Relaxed structures: SnO on antimonene

In the stack, the two sheets are strained by up to about 3% to share a cell.

The stack (O30Sb30Sn30), relaxed in r2SCAN+rVV10:
90
Lattice="12.0511 0 0 -6.0255 17.7294 0 0 0 21.8963" pbc="T T F"
Sb 4.017 0.005 6.887
Sb 1.957 3.576 6.897
Sb 6.023 3.536 6.978
Sb 9.987 3.548 6.973
Sb -0.046 7.122 6.989
Sb 4.019 7.087 7.047
Sb -2.016 10.648 7.048
Sb 4.079 14.139 7.044
Sb -4.008 14.177 7.015
Sb 0.045 14.169 6.973
Sb 2.044 17.695 6.967
Sb 5.999 17.722 6.955
Sb 8.007 7.087 7.064
Sb 2.043 10.626 7.057
Sb 6.052 10.61 7.105
Sb 2.01 1.221 8.523
Sb 6.021 1.149 8.562
Sb 10.042 1.203 8.617
Sb -0.036 4.743 8.581
Sb 3.966 4.678 8.596
Sb -1.967 15.417 8.572
Sb 2.045 15.358 8.626
Sb 8.006 4.712 8.665
Sb -2.024 8.293 8.682
Sb 1.973 8.25 8.662
Sb 6.014 8.251 8.735
Sb 0.017 11.846 8.654
Sb 4.04 11.813 8.722
Sb -3.992 11.863 8.71
Sb 6.063 15.415 8.655
Sn 9.352 3.123 12.51
Sn 0.945 4.291 12.549
Sn 8.141 6.676 12.513
Sn -0.277 7.84 12.512
Sn 3.339 9.037 12.538
Sn 6.93 10.222 12.53
Sn -1.516 11.399 12.523
Sn 2.112 12.584 12.519
Sn 5.729 13.754 12.537
Sn 0.889 16.139 12.533
Sn 4.532 17.3 12.522
Sn 2.128 0.75 12.578
Sn 5.721 1.961 12.564
Sn 4.543 5.497 12.566
Sn -2.726 14.944 12.562
O 0.301 0.165 13.707
O 6.334 0.178 13.737
O 9.951 1.349 13.698
O 3.93 1.353 13.741
O 7.55 2.538 13.689
O -0.889 3.71 13.674
O 2.733 4.898 13.726
O 8.753 4.898 13.692
O 0.319 6.073 13.716
O 6.353 6.087 13.711
O -2.095 7.258 13.663
O 3.934 7.268 13.749
O 1.521 8.444 13.681
O 7.545 8.447 13.71
O -0.896 9.619 13.695
O 5.135 9.63 13.707
O -3.312 10.808 13.694
O 2.718 10.812 13.713
O 0.301 11.988 13.672
O 6.33 11.988 13.734
O -2.108 13.169 13.734
O 3.916 13.172 13.688
O -4.526 14.348 13.72
O 1.506 14.358 13.706
O -0.905 15.537 13.705
O 5.122 15.531 13.719
O 2.716 16.718 13.673
O 1.522 2.526 13.765
O 5.138 3.726 13.77
O -3.312 16.711 13.777
Sn 8.155 0.762 14.876
Sn -0.308 1.941 14.888
Sn 3.327 3.13 14.928
Sn 6.967 4.313 14.894
Sn -1.497 5.485 14.863
Sn 2.117 6.68 14.895
Sn 5.75 7.863 14.898
Sn -2.697 9.025 14.867
Sn 0.906 10.216 14.867
Sn 4.519 11.405 14.89
Sn -3.914 12.569 14.899
Sn -0.292 13.755 14.881
Sn 3.311 14.948 14.874
Sn -5.137 16.119 14.908
Sn -1.489 17.302 14.917
